Relaxed surfaces of AgCd3InS5 (P1)

Miller indices refer to the conventional cell with roughly a = 6.7 Å, b = 7.2 Å, c = 11.0 Å, alpha = 109.1°, beta = 90.0°, gamma = 90.0°. A slab's termination, or an adsorbate's site, needn't be the most stable one. Unless it was free, the lattice is the bulk crystal's, which may come from another functional.

A (01-1) slab (4 Ag, 12 Cd, 4 In and 20 S atoms), relaxed in r2SCAN with the first 16 atoms held:
40
Lattice="6.7609 0 0 0.0025 10.9615 0 0 0 27.0202" pbc="T T F"
In 6.725 7.83 11.239
S 2.443 7.833 11.269
Ag 3.348 5.464 11.696
S 5.909 5.543 11.72
S 2.514 0.815 12.528
Cd 6.688 0.767 12.561
Cd 3.355 9.385 13.04
S 5.905 9.358 13.017
Cd 0.007 4.708 13.982
S 2.519 4.712 13.98
S 5.897 2.335 14.387
Cd 3.352 2.404 14.416
S 2.542 8.649 15.333
Ag 6.744 8.6 15.335
Cd 3.328 6.245 15.788
S 5.883 6.24 15.823
S 2.557 7.133 7.128
S 5.898 4.529 7.54
Cd 0.226 6.712 7.707
Cd 3.598 5.15 8.123
S 2.624 0.132 8.374
S 5.851 8.553 9.042
Cd 3.231 8.742 8.953
Ag 0.312 10.751 9.085
Cd 6.67 3.921 9.847
S 2.469 3.832 9.943
In 3.327 1.516 10.219
S 5.812 1.582 10.348
S 2.468 1.544 16.649
Cd 6.663 1.767 16.729
S 5.8 10.319 17.024
In 3.324 10.244 17.055
Ag 3.731 3.256 17.94
In 6.67 5.362 18.024
S 2.433 5.437 18.069
S 6.044 3.131 18.72
Cd 0.19 8.963 18.725
Cd 3.579 7.306 19.21
S 2.531 9.546 19.311
S 5.951 6.983 19.806

A (01-1) slab (4 Ag, 12 Cd, 4 In and 20 S atoms), relaxed in r2SCAN with the first 16 atoms held:
40
Lattice="6.7609 0 0 0.0025 10.9615 0 0 0 27.0441" pbc="T T F"
S 2.514 0.815 11.176
Cd 6.688 0.767 11.209
Cd 3.355 9.385 11.688
S 5.905 9.358 11.665
Cd 0.007 4.708 12.629
S 2.519 4.712 12.628
S 5.897 2.335 13.035
Cd 3.352 2.404 13.064
S 2.542 8.649 13.98
Ag 6.744 8.6 13.983
Cd 3.328 6.245 14.436
S 5.883 6.24 14.471
S 2.507 1.509 15.299
Cd 6.712 1.616 15.33
In 3.357 10.196 15.723
S 5.832 10.223 15.751
S 2.593 0.085 7.146
S 5.952 8.377 7.611
Ag 0.259 10.607 7.815
Cd 3.639 9.047 8.085
S 2.566 3.917 8.306
In 3.299 1.663 8.867
S 5.82 1.608 8.963
Cd 0.252 3.815 9.05
In 6.744 7.838 9.845
S 2.473 7.773 9.947
Ag 3.293 5.309 10.254
S 5.869 5.558 10.414
S 2.451 5.412 16.709
In 6.715 5.494 16.679
S 5.892 3.187 17.162
Ag 3.271 2.939 17.309
Cd 3.585 7.223 17.939
Cd 6.644 9.372 18.029
S 2.533 9.513 18.002
S 5.96 6.972 18.523
Cd 0.351 1.984 19.038
Cd 3.711 0.536 19.317
S 2.585 2.633 19.716
S 6.006 10.904 19.901

A (010) slab (4 Ag, 12 Cd, 4 In and 20 S atoms), relaxed in r2SCAN with the first 16 atoms held:
40
Lattice="6.7609 0 0 -0.0031 10.9625 0 0 0 27.0054" pbc="T T F"
Cd 6.712 6.301 11.238
S 2.507 6.198 11.28
Ag 3.343 8.59 11.72
S 5.904 8.667 11.69
Ag 6.741 2.343 12.64
S 2.54 2.379 12.608
In 3.355 4.673 13.019
S 5.829 4.712 13.026
Cd 0.002 9.41 13.983
S 2.513 9.413 13.98
Cd 3.326 0.772 14.452
S 5.881 0.79 14.483
S 2.509 5.452 15.249
Cd 6.682 5.434 15.305
Cd 3.347 7.868 15.75
S 5.892 7.796 15.769
S 2.616 6.942 7.105
Cd 0.288 7.246 7.746
S 5.929 9.458 7.694
Cd 3.566 8.889 8.23
S 2.598 3.003 8.297
Cd 3.262 5.32 8.957
S 5.866 5.417 8.982
Cd 0.311 3.224 9.066
In 6.73 10.189 9.927
S 2.443 10.251 9.962
Cd 3.317 1.686 10.291
S 5.87 1.495 10.368
S 2.427 1.529 16.69
In 6.69 1.48 16.749
S 5.875 3.828 17.08
Cd 3.312 3.832 17.175
Ag 3.704 10.701 17.95
S 2.466 8.53 18.054
Cd 6.614 8.714 18.103
S 6.021 0.121 18.634
Ag 0.182 5.247 18.9
In 3.633 6.742 19.267
S 2.537 4.635 19.423
S 5.853 7.184 19.978

A (01-2) slab (6 Ag, 18 Cd, 6 In and 30 S atoms), relaxed in r2SCAN with the first 24 atoms held:
60
Lattice="6.7609 0 0 0.008 14.9366 0 0 0 28.9418" pbc="T T F"
Cd 6.696 13.798 11.79
S 2.522 13.856 11.783
Cd 3.334 7.447 12.176
S 5.889 7.427 12.205
Ag 6.749 9.751 12.842
S 2.548 9.796 12.861
Ag 3.348 3.439 13.151
S 5.909 3.499 13.209
S 2.443 5.744 13.846
In 6.725 5.755 13.819
S 5.905 14.367 14.129
Cd 3.36 14.415 14.186
Cd 0.007 1.728 14.845
S 2.519 1.733 14.846
In 3.363 10.384 15.116
S 5.838 10.394 15.154
S 2.515 12.603 15.771
Cd 6.72 12.683 15.848
Cd 3.355 6.323 16.129
S 5.905 6.31 16.096
Cd 6.69 8.628 16.766
S 2.517 8.686 16.759
Cd 3.328 2.278 17.152
S 5.883 2.257 17.181
S 5.96 12.492 7.104
Cd 3.64 12.872 7.748
S 2.557 0.148 7.851
S 6.024 8.612 8.088
Ag 0.231 14.384 8.304
Ag 3.712 8.753 8.829
In 6.68 10.843 8.767
S 2.445 10.929 8.858
S 5.93 4.57 8.995
Cd 3.623 4.721 9.718
Cd 6.67 6.865 9.733
S 2.46 6.881 9.914
In 3.335 0.64 10.085
S 5.817 0.649 10.234
Cd 6.672 3.002 10.749
S 2.46 2.817 10.869
Cd 3.38 11.5 11.124
S 5.924 11.477 11.127
Ag 6.732 4.594 17.814
S 2.551 4.63 17.898
Ag 3.191 12.786 18.189
S 5.831 13.234 18.192
In 6.735 0.526 18.726
S 2.464 0.444 18.769
S 5.927 9.319 19.111
Cd 3.335 9.362 19.149
Cd 0.45 11.529 19.348
In 3.354 5.294 20.13
S 5.85 5.281 20.215
Cd 0.312 7.444 20.194
S 2.675 11.484 20.246
Cd 3.592 1.605 20.626
S 2.657 7.515 20.859
Cd 0.288 3.28 21.041
S 5.975 1.065 21.058
S 2.622 3.576 21.794

A (001) slab (2 Ag, 6 Cd, 2 In and 10 S atoms), relaxed in r2SCAN with the first 4 atoms held:
20
Lattice="6.7609 0 0 -0.0056 7.1753 0 0 0 22.7563" pbc="T T F"
Cd 3.355 1.172 11.411
S 5.906 1.159 11.444
S 2.543 3.579 11.357
Ag 6.744 3.598 11.402
S 6.036 1.01 7.114
S 2.599 3.636 7.254
Cd 3.714 1.463 7.696
Cd 0.227 3.155 7.8
S 5.838 4.768 9.274
S 2.514 7.083 9.269
In 3.363 4.723 9.366
Cd 6.667 7.167 9.366
S 2.405 0.012 13.404
S 5.835 4.8 13.426
In 6.671 7.116 13.549
Cd 3.29 4.797 13.666
Ag 3.489 1.755 14.969
Cd 0.249 3.218 15.09
S 5.829 1.105 15.485
S 2.478 3.833 15.768
